Relaxed structures: Pmc21 AlGaN2(110) [wurtzite (10-10)] on Imma SiB3(110)

3 cells of AlGaN2(110) on 2 of SiB3(110), with [1-10] along [001]; the film is strained by −1.2% and −1.3% in the plane and +0.9% along its normal. The learned potential PET-MAD placed the film on the substrate, for up to three pairs of terminations. DFT then relaxed up to 6 Å on each side of the interface, with the rest of the substrate held and the rest of the film rigid, and the same atoms of each slab alone.

The interface (42 Al, 168 B, 42 Ga, 84 N and 56 Si atoms), relaxed in r2SCAN+rVV10:
392
Lattice="6.1996 0 0 0 15.0688 0 0 0 56" pbc="T T F"
B 3.101 1.928 6.843
B 0.001 9.463 6.843
B 2.316 0.528 7.077
B 3.935 0.555 7.071
B 0.835 8.089 7.071
B 5.415 8.062 7.077
Si 0.012 3.077 7.409
Si 3.112 10.611 7.409
B 1.642 1.995 7.707
B 4.574 2.044 7.676
B 4.741 9.529 7.707
B 1.474 9.578 7.676
B 3.12 2.974 8.217
B 0.041 7.028 8.193
B 0.021 10.509 8.217
B 3.14 14.563 8.193
Si 2.719 4.936 8.288
Si 5.818 12.47 8.288
Si 0.414 5.079 8.379
Si 3.514 12.613 8.379
B 1.708 0.424 8.689
B 4.592 0.47 8.658
B 1.492 8.004 8.658
B 4.807 7.958 8.689
Si 3.153 7.031 9.131
Si 0.053 14.565 9.131
B 2.152 1.993 9.437
B 4.097 2.023 9.409
B 5.251 9.528 9.437
B 0.997 9.558 9.409
B 3.149 0.516 9.72
B 0.049 8.051 9.72
B 0.035 4.181 10.189
B 3.135 11.715 10.189
B 0.981 2.669 10.521
B 5.246 2.708 10.495
B 2.147 10.243 10.495
B 4.081 10.204 10.521
Si 3.107 5.145 10.706
Si 0.007 12.679 10.706
B 4.816 4.279 11.208
B 1.716 11.814 11.208
B 1.422 4.216 11.264
B 4.522 11.75 11.264
Si 0.409 7.19 11.558
Si 3.509 14.724 11.558
B 6.187 1.797 11.731
B 0.021 5.193 11.712
B 3.087 9.331 11.731
B 3.121 12.727 11.712
Si 2.724 7.328 11.838
Si 5.824 14.863 11.838
B 1.388 2.717 12.238
B 4.781 2.771 12.201
B 1.681 10.306 12.201
B 4.488 10.252 12.238
Si 3.084 1.88 12.795
Si 6.184 9.415 12.795
B 0.963 4.289 12.948
B 5.237 4.322 12.926
B 4.062 11.823 12.948
B 2.137 11.857 12.926
B 6.184 2.831 13.275
B 3.084 10.366 13.275
B 3.084 6.473 13.641
B 6.184 14.008 13.641
B 2.137 4.982 13.989
B 4.062 5.015 13.967
B 0.963 12.55 13.967
B 5.237 12.517 13.989
Si 6.184 7.424 14.121
Si 3.084 14.958 14.121
B 1.681 6.533 14.714
B 4.488 6.587 14.678
B 1.388 14.121 14.678
B 4.781 14.067 14.714
Si 5.806 1.958 15.069
Si 2.706 9.492 15.069
B 3.116 4.119 15.209
B 3.084 7.5 15.183
B 0.016 11.654 15.209
B 6.184 15.034 15.183
Si 3.494 2.127 15.322
Si 0.394 9.661 15.322
B 1.712 5.032 15.713
B 4.519 5.086 15.677
B 1.419 12.621 15.677
B 4.812 12.566 15.713
Si 0.016 4.195 16.271
Si 3.116 11.73 16.271
B 2.137 6.604 16.424
B 4.062 6.637 16.402
B 5.237 14.138 16.424
B 0.963 14.171 16.402
B 3.116 5.146 16.75
B 0.016 12.68 16.75
B 3.116 1.254 17.117
B 0.016 8.788 17.117
B 5.237 7.33 17.443
B 2.137 14.865 17.443
B 0.963 7.297 17.465
B 4.062 14.831 17.465
Si 0.016 2.204 17.597
Si 3.116 9.739 17.597
B 4.519 1.313 18.19
B 1.712 1.367 18.154
B 1.419 8.848 18.19
B 4.812 8.902 18.154
Si 3.494 4.273 18.545
Si 0.394 11.807 18.545
B 3.116 2.28 18.659
B 6.184 6.434 18.685
B 0.016 9.815 18.659
B 3.084 13.968 18.685
Si 5.806 4.441 18.798
Si 2.706 11.976 18.798
B 1.388 7.347 19.189
B 4.781 7.401 19.153
B 1.681 14.935 19.153
B 4.488 14.881 19.189
Si 3.084 6.51 19.747
Si 6.184 14.044 19.747
B 2.137 1.417 19.878
B 4.062 1.384 19.9
B 0.963 8.919 19.9
B 5.237 8.952 19.878
B 6.184 7.461 20.227
B 3.084 14.995 20.227
B 6.184 3.568 20.593
B 3.084 11.103 20.593
B 0.963 2.111 20.919
B 5.237 2.077 20.941
B 2.137 9.612 20.941
B 4.062 9.645 20.919
Si 3.084 4.519 21.073
Si 6.184 12.053 21.073
B 1.388 3.682 21.63
B 4.488 11.217 21.63
B 4.781 3.628 21.666
B 1.681 11.162 21.666
Si 5.806 6.588 22.021
Si 2.706 14.122 22.021
B 6.184 4.595 22.135
B 3.084 12.13 22.135
B 0.016 1.214 22.161
B 3.116 8.749 22.161
Si 3.494 6.756 22.274
Si 0.394 14.291 22.274
B 1.419 2.182 22.629
B 4.519 9.716 22.629
B 4.812 2.127 22.665
B 1.712 9.662 22.665
Si 3.116 1.29 23.223
Si 0.016 8.825 23.223
B 0.963 3.732 23.354
B 5.237 3.699 23.376
B 2.137 11.233 23.376
B 4.062 11.267 23.354
B 0.016 2.241 23.703
B 3.116 9.776 23.703
B 3.116 5.883 24.069
B 0.016 13.418 24.069
B 2.137 4.425 24.395
B 4.062 4.392 24.417
B 0.963 11.926 24.417
B 5.237 11.96 24.395
Si 0.016 6.834 24.549
Si 3.116 14.368 24.549
B 4.536 5.923 25.106
B 1.712 5.997 25.106
B 4.812 13.531 25.106
B 1.404 13.492 25.182
Si 3.474 8.884 25.444
Si 0.385 1.364 25.524
B 3.103 3.507 25.646
B 3.154 6.898 25.564
Si 5.777 9.1 25.638
B 6.16 11.091 25.633
B 6.189 14.453 25.66
Si 2.696 1.516 25.861
B 4.521 4.423 26.119
B 1.728 4.499 26.122
B 4.739 12.055 26.089
B 1.362 11.985 26.163
Si 0.025 3.603 26.685
Si 3.079 11.149 26.678
B 4.13 5.984 26.804
B 2.23 6.053 26.8
B 0.912 13.543 26.915
B 5.174 13.601 26.908
B 3.144 4.551 27.179
B 6.115 12.09 27.163
B 0.02 8.162 27.338
B 2.947 0.676 27.746
B 5.366 6.667 27.77
B 1.082 6.801 27.766
Si 3.138 9.236 27.864
B 1.973 14.224 28.089
B 4.004 14.296 28.115
Si 6.026 1.738 28.211
B 4.778 8.183 28.399
B 1.42 8.432 28.355
B 6.068 9.251 28.729
B 1.454 0.742 28.751
B 4.346 0.853 28.848
Si 5.807 11.194 28.879
B 0.218 5.925 29.028
Si 2.842 3.81 29.083
B 2.873 1.77 29.203
Si 0.487 3.944 29.285
B 4.989 6.768 29.45
B 1.613 7.01 29.426
B 2.975 13.442 29.37
B 1.429 14.325 29.801
Si 3.636 11.496 29.929
B 4.306 14.477 29.911
B 0.872 8.625 29.998
B 5.301 8.361 30.056
Si 3.341 6.111 30.16
Si 1.382 10.744 30.281
B 1.834 0.924 30.433
B 3.699 0.968 30.507
B 0.269 6.98 30.498
B 2.801 14.576 30.757
N 1.159 1.555 31.69
Al 0.799 3.417 31.712
Ga 3.913 3.548 31.656
Ga 4.115 8.545 31.744
Al 1.012 13.446 31.673
Ga 4.511 13.478 31.697
N 4.132 1.612 31.803
N 4.08 11.603 31.792
N 3.694 6.504 31.899
N 1.086 11.549 31.884
N 0.668 6.662 31.951
Al 0.951 8.542 32.088
N 2.666 14.185 32.476
Ga 5.748 0.936 32.633
N 5.49 4.02 32.724
N 2.295 4.07 32.68
Al 2.608 1.004 32.758
Al 2.203 5.941 32.788
Ga 5.332 5.95 32.793
N 2.563 9.133 32.794
Al 2.612 11.005 32.799
Ga 5.641 10.983 32.758
N 5.623 9.095 32.945
N 5.884 14.085 32.856
N 2.501 1.507 34.542
N 5.678 1.576 34.513
Al 5.544 3.447 34.528
Ga 2.435 3.458 34.523
Ga 2.568 13.532 34.49
N 2.363 6.523 34.576
N 5.525 6.592 34.624
Ga 2.516 8.463 34.599
N 2.509 11.602 34.559
N 5.656 11.653 34.59
Al 5.682 13.52 34.599
Al 5.58 8.475 34.658
Al 0.969 0.957 35.472
Ga 4.105 0.965 35.482
N 4.022 4.003 35.504
N 0.858 4.076 35.46
Ga 3.963 5.946 35.517
Al 0.854 5.952 35.503
N 0.931 9.123 35.496
Al 0.968 11.002 35.481
Ga 4.087 11.009 35.509
N 4.125 14.089 35.499
N 1.007 14.151 35.471
N 4.065 9.069 35.565
N 0.909 1.51 37.282
N 4.076 1.587 37.332
Ga 0.938 3.457 37.302
Al 4.041 3.464 37.321
N 0.909 6.533 37.282
N 4.076 6.61 37.332
Ga 0.938 8.48 37.302
Al 4.041 8.487 37.321
N 0.909 11.556 37.282
N 4.076 11.633 37.332
Ga 0.938 13.503 37.302
Al 4.041 13.51 37.321
Al 5.59 0.944 38.228
Ga 2.493 0.954 38.244
N 5.565 4.087 38.216
Ga 2.493 5.977 38.244
Al 5.59 5.966 38.228
N 5.565 9.11 38.216
Ga 2.493 11 38.244
Al 5.59 10.989 38.228
N 5.565 14.133 38.216
N 2.516 4.033 38.267
N 2.516 9.056 38.267
N 2.516 14.079 38.267
N 5.557 1.51 40.026
Ga 5.585 3.457 40.046
N 5.557 6.533 40.026
Ga 5.585 8.48 40.046
N 5.557 11.556 40.026
Ga 5.585 13.503 40.046
N 2.523 1.587 40.076
Al 2.488 3.464 40.066
N 2.523 6.61 40.076
Al 2.488 8.487 40.066
N 2.523 11.633 40.076
Al 2.488 13.51 40.066
Al 4.038 0.944 40.973
Ga 0.94 0.954 40.989
N 0.963 4.033 41.011
N 4.013 4.087 40.96
Ga 0.94 5.977 40.989
Al 4.038 5.966 40.973
N 0.963 9.056 41.011
N 4.013 9.11 40.96
Ga 0.94 11 40.989
Al 4.038 10.989 40.973
N 0.963 14.079 41.011
N 4.013 14.133 40.96
N 4.004 1.51 42.77
N 0.971 1.587 42.821
Al 0.936 3.464 42.81
Ga 4.032 3.457 42.791
N 4.004 6.533 42.77
N 0.971 6.61 42.821
Al 0.936 8.487 42.81
Ga 4.032 8.48 42.791
N 0.971 11.633 42.821
N 4.004 11.556 42.77
Al 0.936 13.51 42.81
Ga 4.032 13.503 42.791
Al 2.485 0.944 43.717
Ga 5.587 0.954 43.733
N 2.46 4.087 43.705
Al 2.485 5.966 43.717
Ga 5.587 5.977 43.733
N 2.46 9.11 43.705
Al 2.485 10.989 43.717
Ga 5.587 11 43.733
N 2.46 14.133 43.705
N 5.61 4.033 43.756
N 5.61 9.056 43.756
N 5.61 14.079 43.756
N 2.457 1.52 45.517
Ga 2.478 3.472 45.549
N 2.457 6.543 45.517
Ga 2.478 8.495 45.549
N 2.457 11.566 45.517
Ga 2.478 13.518 45.549
N 5.614 1.589 45.561
Al 5.589 3.471 45.559
N 5.614 6.612 45.561
Al 5.589 8.494 45.559
N 5.614 11.635 45.561
Al 5.589 13.517 45.559
Al 0.932 0.935 46.418
Ga 4.041 0.927 46.426
N 0.902 4.092 46.449
Al 0.932 5.958 46.418
Ga 4.041 5.95 46.426
N 0.902 9.115 46.449
Al 0.932 10.981 46.418
Ga 4.041 10.973 46.426
N 0.902 14.138 46.449
N 4.064 4.019 46.497
N 4.064 9.042 46.497
N 4.064 14.065 46.497
N 0.907 1.542 48.253
N 4.062 1.597 48.32
N 0.907 6.564 48.253
N 4.062 6.619 48.32
N 0.907 11.587 48.253
N 4.062 11.642 48.32
Ga 0.918 3.48 48.367
Al 4.049 3.471 48.367
Ga 0.918 8.503 48.367
Al 4.049 8.494 48.367
Ga 0.918 13.526 48.367
Al 4.049 13.517 48.367
Ga 2.488 0.787 48.947
Al 5.582 0.808 48.943
Ga 2.488 5.81 48.947
Al 5.582 5.831 48.943
Ga 2.488 10.833 48.947
Al 5.582 10.854 48.943
N 2.515 4.023 49.19
N 5.549 4.091 49.185
N 2.515 9.046 49.19
N 5.549 9.114 49.185
N 2.515 14.069 49.19
N 5.549 14.136 49.185

The strained slab of Pmc21 AlGaN2(110) [wurtzite (10-10)] alone (42 Al, 42 Ga and 84 N atoms), relaxed in r2SCAN+rVV10:
168
Lattice="6.1996 0 0 0 15.0688 0 0 0 30.72" pbc="T T F"
N 0.996 1.627 6.687
N 4.031 1.554 6.689
N 0.996 6.65 6.687
N 4.031 6.577 6.689
N 4.031 11.601 6.689
N 0.996 11.673 6.687
Ga 4.054 3.344 6.915
Al 0.96 3.365 6.934
Al 0.96 8.388 6.934
Ga 4.054 8.367 6.915
Al 0.961 13.411 6.934
Ga 4.054 13.389 6.915
Al 2.496 1.004 7.505
Ga 5.627 1.01 7.506
Al 2.496 6.027 7.505
Ga 5.627 6.033 7.506
Al 2.496 11.05 7.505
Ga 5.628 11.056 7.506
N 5.633 4.093 7.628
N 2.482 4.153 7.561
N 5.633 9.116 7.628
N 2.482 9.176 7.561
N 5.634 14.139 7.628
N 2.482 14.199 7.561
N 2.477 1.546 9.383
N 5.641 1.623 9.428
Ga 2.505 3.476 9.447
N 2.477 6.569 9.383
N 5.641 6.646 9.428
Ga 2.505 8.499 9.447
N 2.478 11.592 9.383
N 5.641 11.669 9.428
Ga 2.505 13.522 9.447
Al 5.607 3.488 9.458
Al 5.607 8.511 9.458
Al 5.607 13.534 9.458
Al 0.953 0.996 10.316
Ga 4.066 0.999 10.327
N 0.929 4.138 10.316
Al 0.952 6.019 10.316
Ga 4.066 6.022 10.327
N 0.929 9.161 10.316
Al 0.953 11.041 10.316
Ga 4.066 11.045 10.327
N 0.929 14.184 10.316
N 4.083 4.072 10.366
N 4.083 9.094 10.366
N 4.083 14.117 10.366
N 0.925 1.547 12.124
Ga 0.953 3.494 12.145
N 0.925 6.57 12.124
Ga 0.953 8.517 12.145
N 0.925 11.593 12.124
Ga 0.953 13.54 12.145
N 4.091 1.623 12.175
Al 4.057 3.501 12.164
N 4.091 6.646 12.175
Al 4.057 8.524 12.164
N 4.091 11.669 12.175
Al 4.057 13.547 12.164
Ga 2.509 0.991 13.087
Al 5.606 0.98 13.071
N 2.531 4.069 13.11
N 5.581 4.123 13.059
Ga 2.509 6.014 13.087
Al 5.606 6.003 13.071
N 2.531 9.092 13.11
N 5.581 9.146 13.059
Ga 2.509 11.037 13.087
Al 5.606 11.026 13.071
N 2.531 14.115 13.11
N 5.581 14.169 13.059
N 5.572 1.547 14.869
N 2.539 1.623 14.919
Al 2.504 3.501 14.908
Ga 5.601 3.494 14.889
N 2.539 6.646 14.919
N 5.572 6.57 14.869
Al 2.504 8.524 14.908
Ga 5.601 8.517 14.889
N 5.572 11.593 14.869
N 2.539 11.669 14.919
Al 2.504 13.547 14.908
Ga 5.601 13.54 14.889
Ga 0.956 0.991 15.831
Al 4.053 0.98 15.815
N 4.028 4.123 15.803
Ga 0.956 6.014 15.831
Al 4.053 6.003 15.815
N 4.028 9.146 15.803
Ga 0.956 11.037 15.831
Al 4.053 11.026 15.815
N 4.028 14.169 15.803
N 0.979 4.069 15.854
N 0.979 9.092 15.854
N 0.979 14.115 15.854
N 4.02 1.547 17.613
Ga 4.048 3.494 17.633
N 4.02 6.57 17.613
Ga 4.048 8.517 17.633
N 4.02 11.593 17.613
Ga 4.048 13.54 17.633
N 0.986 1.623 17.663
Al 0.952 3.501 17.652
N 0.986 6.646 17.663
Al 0.952 8.524 17.652
N 0.986 11.669 17.663
Al 0.952 13.547 17.652
N 2.476 4.123 18.547
N 2.476 9.146 18.547
N 2.476 14.169 18.547
Al 2.501 0.98 18.56
Ga 5.603 0.991 18.575
N 5.626 4.069 18.598
Al 2.501 6.003 18.56
Ga 5.603 6.014 18.575
N 5.626 9.092 18.598
Al 2.501 11.026 18.56
Ga 5.603 11.037 18.575
N 5.626 14.115 18.598
N 2.473 1.556 20.36
N 5.63 1.626 20.404
Ga 2.494 3.508 20.392
Al 5.604 3.508 20.402
N 2.473 6.579 20.36
N 5.63 6.649 20.404
Ga 2.494 8.531 20.392
Al 5.604 8.531 20.402
N 2.473 11.602 20.36
N 5.63 11.672 20.404
Ga 2.494 13.554 20.392
Al 5.604 13.554 20.402
Al 0.947 0.972 21.26
Ga 4.056 0.964 21.269
N 0.918 4.129 21.292
N 4.079 4.056 21.34
Al 0.947 5.995 21.26
Ga 4.056 5.987 21.269
N 4.079 9.078 21.34
N 0.918 9.152 21.292
Al 0.947 11.018 21.26
Ga 4.056 11.01 21.269
N 4.079 14.101 21.34
N 0.918 14.175 21.292
N 0.923 1.578 23.096
N 0.923 6.601 23.096
N 0.923 11.624 23.096
N 4.078 1.633 23.162
Ga 0.934 3.517 23.21
Al 4.064 3.508 23.21
N 4.078 6.656 23.162
Ga 0.934 8.54 23.21
Al 4.064 8.53 23.21
N 4.078 11.679 23.162
Ga 0.934 13.563 23.21
Al 4.064 13.553 23.21
Ga 2.504 0.824 23.79
Al 5.598 0.845 23.785
Ga 2.504 5.847 23.79
Al 5.598 5.868 23.785
Ga 2.504 10.87 23.79
Al 5.598 10.891 23.785
N 2.53 4.06 24.032
N 5.564 4.127 24.027
N 2.53 9.083 24.032
N 5.564 9.15 24.027
N 2.53 14.106 24.032
N 5.564 14.173 24.027
